Relaxed structures: In0.625Ga0.375As/GaAs0.0625Sb0.9375 on InP(110)

Each layer is strained to the substrate's lattice, and an alloy is one quasirandom cell.

A superlattice of the two layers (As34Ga44In20Sb30), relaxed in r2SCAN:
128
Lattice="8.3226 0 0 0 11.77 0 0 0 34.3909" pbc="T T T"
As 2.184 4.358 0.998
As 6.139 4.358 0.998
As 2.085 10.163 1.015
As 6.238 10.163 1.015
In 0 11.705 1.037
In 0 5.795 1.109
Ga 4.161 5.796 1.079
In 4.161 11.715 1.117
As 0 1.399 3.199
In 2.121 2.911 3.2
In 6.202 2.911 3.2
As 4.161 7.085 3.181
In 2.124 8.699 3.19
In 6.199 8.699 3.189
As 0 7.214 3.299
As 4.161 1.286 3.369
As 2.077 4.533 5.276
As 6.246 4.533 5.276
Ga 0 5.888 5.337
Ga 4.161 5.864 5.327
In 0 11.633 5.324
As 2.185 10.169 5.372
As 6.138 10.169 5.372
Ga 4.161 11.62 5.365
As 4.161 1.316 7.31
In 2.117 2.922 7.328
In 6.205 2.922 7.328
As 0 7.372 7.303
Ga 2.114 8.7 7.348
Ga 6.209 8.7 7.348
As 0 1.43 7.401
As 4.161 7.269 7.393
As 2.078 10.073 9.387
As 6.244 10.073 9.387
As 2.188 4.403 9.47
As 6.135 4.403 9.47
Ga 4.161 5.841 9.457
In 0 5.852 9.472
In 0 11.646 9.49
In 4.161 11.637 9.492
As 0 1.383 11.643
In 2.12 2.912 11.629
In 6.202 2.912 11.629
As 4.161 7.095 11.587
In 2.117 8.694 11.609
In 6.206 8.694 11.609
As 4.161 1.265 11.734
As 0 7.202 11.72
As 2.082 4.516 13.712
As 6.241 4.516 13.712
Ga 4.161 5.862 13.728
Ga 0 5.86 13.756
As 2.181 10.183 13.765
As 6.142 10.183 13.765
In 0 11.634 13.789
Ga 4.161 11.625 13.762
As 4.161 1.31 15.726
In 2.1 2.893 15.749
In 6.223 2.893 15.749
As 0 7.369 15.721
Ga 2.093 8.729 15.739
Ga 6.229 8.729 15.739
As 4.161 7.328 15.759
As 0 1.388 15.906
Ga 4.161 0.042 17.811
Ga 0 6.061 17.806
Ga 4.161 6.023 17.865
Sb 2.061 10.298 17.889
Sb 6.262 10.298 17.889
Ga 0 0.129 17.996
Sb 2.064 4.502 17.995
Sb 6.258 4.502 17.995
Sb 4.161 1.509 20.01
As 0 1.515 20.078
Ga 1.986 2.964 20.12
Ga 6.337 2.964 20.12
Sb 0 7.42 20.062
Sb 4.161 7.424 20.086
Ga 2.081 8.945 20.121
Ga 6.242 8.945 20.121
Ga 4.161 0.132 22.243
Ga 0 0.197 22.186
Ga 0 5.977 22.246
Sb 2.066 4.428 22.298
Sb 6.256 4.428 22.298
Ga 4.161 5.956 22.254
Sb 2.065 10.399 22.285
Sb 6.258 10.399 22.285
Sb 0 7.409 24.445
Sb 0 1.522 24.484
Sb 4.161 1.535 24.461
Ga 2.073 3.055 24.516
Ga 6.25 3.055 24.516
Sb 4.161 7.408 24.471
Ga 2.068 8.958 24.485
Ga 6.255 8.958 24.485
Ga 4.161 0.103 26.652
Sb 2.063 4.454 26.718
Sb 6.26 4.454 26.718
Ga 0 6.006 26.653
Ga 4.161 5.977 26.698
Sb 2.063 10.375 26.703
Sb 6.26 10.375 26.703
Ga 0 0.179 26.764
As 0 1.529 28.847
Sb 4.161 1.527 28.846
Sb 0 7.425 28.85
Ga 1.985 2.966 28.89
Ga 6.338 2.966 28.89
Sb 4.161 7.423 28.882
Ga 2.081 8.95 28.899
Ga 6.242 8.951 28.899
Ga 0 0.2 30.936
Ga 4.161 0.11 31.037
Ga 0 6.003 31.036
Sb 2.063 4.449 31.066
Sb 6.259 4.449 31.066
Ga 4.161 5.966 31.052
Sb 2.062 10.383 31.093
Sb 6.261 10.383 31.093
Sb 4.161 1.539 33.225
Sb 0 1.579 33.183
Sb 0 7.412 33.232
Ga 2.098 3.09 33.309
Ga 6.225 3.09 33.309
Sb 4.161 7.35 33.299
Ga 2.09 8.928 33.306
Ga 6.233 8.928 33.306
